Relaxed structures: R-3m NaInS2(10-14) on P-43m Cu3VSe4(100)

2 cells of NaInS2(10-14) on 2 of Cu3VSe4(100), with [20-2-1] along [011]; the film is strained by +3.0% and −0.7% in the plane and −0.6% along its normal. The learned potential PET-MAD placed the film on the substrate, for up to three pairs of terminations. DFT then relaxed up to 6 Å on each side of the interface, with the rest of the substrate held and the rest of the film rigid, and the same atoms of each slab alone.

The interface (24 Cu, 14 In, 14 Na, 28 S, 32 Se and 8 V atoms), relaxed in r2SCAN+rVV10:
120
Lattice="5.5464 5.5464 0 -5.5464 5.5464 0 0 0 53.76" pbc="T T F"
Cu 2.764 2.769 6.852
Se -1.466 4.08 7.945
Se 1.457 7.002 7.942
Se 1.376 1.379 7.999
Se -1.387 9.703 7.999
Cu -0.022 2.81 9.336
Cu -2.738 5.523 9.333
Cu 2.727 5.563 9.334
Cu 0.015 8.27 9.333
V 2.77 8.315 9.308
V 2.768 2.768 9.394
Se 1.412 4.126 10.71
Se -1.422 6.956 10.71
Se 4.125 6.958 10.689
Se 1.412 9.669 10.688
Cu -2.773 2.773 12.116
Cu 2.773 2.773 12.116
Se 1.415 1.415 13.532
Se -1.415 4.131 13.532
Se 4.131 4.131 13.532
Se 1.415 6.962 13.532
V -2.773 2.773 14.89
Cu 0 2.773 14.89
V 2.773 2.773 14.89
Cu -2.773 5.546 14.89
Cu 2.773 5.546 14.89
Cu 0 8.32 14.89
Se -1.415 1.415 16.247
Se -4.131 4.131 16.247
Se 1.415 4.131 16.247
Se -1.415 6.962 16.247
Cu -2.773 2.773 17.663
Cu 2.773 2.773 17.663
Se 1.415 1.415 19.078
Se -1.415 4.131 19.078
Se 4.131 4.131 19.078
Se 1.415 6.962 19.078
V -2.773 2.773 20.436
Cu 0 2.773 20.436
V 2.773 2.773 20.436
Cu -2.773 5.546 20.436
Cu 2.773 5.546 20.436
Cu 0 8.32 20.436
Se -1.415 1.415 21.794
Se -4.131 4.131 21.794
Se 1.415 4.131 21.794
Se -1.415 6.962 21.794
Cu -2.756 2.79 23.19
Cu 2.757 2.757 23.215
Se -1.395 4.148 24.603
Se -4.138 6.951 24.65
Se 1.416 6.96 24.569
Se -1.431 9.659 24.623
V -2.767 2.776 25.914
Cu 0.013 2.815 25.992
Cu 2.724 5.525 25.959
Cu -2.728 5.556 25.992
V -2.777 8.312 26.01
Cu -0.018 8.267 25.96
Se 4.11 6.939 27.284
Se 1.397 9.653 27.284
Se 1.45 4.099 27.374
Se -1.444 6.994 27.374
Cu 2.198 7.741 28.392
S -1.353 9.736 30.177
S 1.43 6.972 30.253
Na -1.13 1.523 30.357
In 1.639 4.319 30.435
Na -4.018 4.41 30.358
S -1.042 4.499 30.407
In -1.222 7.181 30.435
S -3.869 7.218 30.456
S 1.562 4.343 33.014
In -1.1 4.441 33.046
S -1.2 7.104 33.014
Na -1.108 9.978 33.023
In -3.876 7.212 33.076
Na 1.679 7.219 33.082
S -0.998 1.774 33.171
S -3.766 4.543 33.171
S 1.671 1.676 35.688
S -1.103 4.449 35.688
In -0.99 1.766 35.796
In -3.763 4.54 35.796
Na 1.782 4.542 35.797
Na -0.992 7.315 35.797
S 1.892 7.406 35.905
S -0.881 10.179 35.905
S -1.004 1.775 38.411
S -3.777 4.548 38.411
Na -0.893 4.641 38.52
Na -3.666 7.414 38.52
In 1.882 7.412 38.52
In -0.891 10.185 38.52
S 1.991 4.731 38.629
S -0.782 7.505 38.629
S 4.641 4.647 41.135
S 1.868 7.42 41.135
Na -0.794 1.966 41.244
Na -3.567 4.74 41.244
In 1.981 4.737 41.243
In -0.793 7.51 41.243
S -0.683 4.83 41.352
S -3.457 7.603 41.352
S 1.973 4.724 43.88
S -0.8 7.497 43.88
S -0.59 2.156 43.963
In -0.679 4.843 43.977
S -3.363 4.929 43.963
In -3.452 7.616 43.977
Na 2.071 7.592 44.02
Na -0.702 10.365 44.02
In -0.692 2.051 46.478
In -3.465 4.824 46.478
S -0.765 4.761 46.602
S -3.538 7.534 46.602
Na 2.171 4.917 46.755
Na -0.602 7.69 46.755
S 2.32 7.834 46.918
S -0.453 10.607 46.918

The strained slab of R-3m NaInS2(10-14) alone (14 In, 14 Na and 28 S atoms), relaxed in r2SCAN+rVV10:
56
Lattice="5.5464 5.5464 0 -5.5464 5.5464 0 0 0 30.24" pbc="T T F"
S 1.434 6.971 6.722
S -1.338 9.744 6.722
Na -1.193 1.572 6.882
Na -3.968 4.344 6.887
S -1.035 4.507 7.039
S -3.809 7.28 7.039
In 1.672 4.436 7.163
In -1.102 7.21 7.161
Na 1.676 7.218 9.618
Na -1.096 9.988 9.618
S 1.565 4.332 9.678
In -1.118 4.422 9.662
S -1.209 7.105 9.678
In -3.892 7.196 9.662
S -1.001 1.767 9.761
S -3.773 4.54 9.761
S 1.654 1.662 12.287
S -1.119 4.435 12.287
In -1.007 1.752 12.396
In -3.78 4.526 12.396
Na 1.765 4.528 12.396
Na -1.008 7.301 12.396
S 1.875 7.392 12.505
S -0.898 10.165 12.505
S -1.021 1.761 15.011
S -3.794 4.534 15.011
Na -0.91 4.627 15.12
Na -3.683 7.4 15.12
In 1.865 7.397 15.119
In -0.908 10.171 15.119
S 1.974 4.717 15.228
S -0.799 7.49 15.228
S 4.625 4.633 17.734
S 1.851 7.406 17.734
Na -0.811 1.952 17.843
Na -3.584 4.726 17.843
In 1.964 4.723 17.842
In -0.809 7.496 17.842
S -0.7 4.816 17.951
S -3.473 7.589 17.951
S 1.956 4.71 20.48
S -0.817 7.483 20.48
S -0.607 2.142 20.563
In -0.696 4.829 20.576
S -3.38 4.915 20.563
In -3.469 7.602 20.576
Na 2.054 7.578 20.619
Na -0.719 10.351 20.619
In -0.709 2.037 23.078
In -3.482 4.81 23.078
S -0.782 4.747 23.201
S -3.555 7.52 23.201
Na 2.154 4.903 23.355
Na -0.619 7.676 23.355
S 2.303 7.82 23.518
S -0.47 10.593 23.518
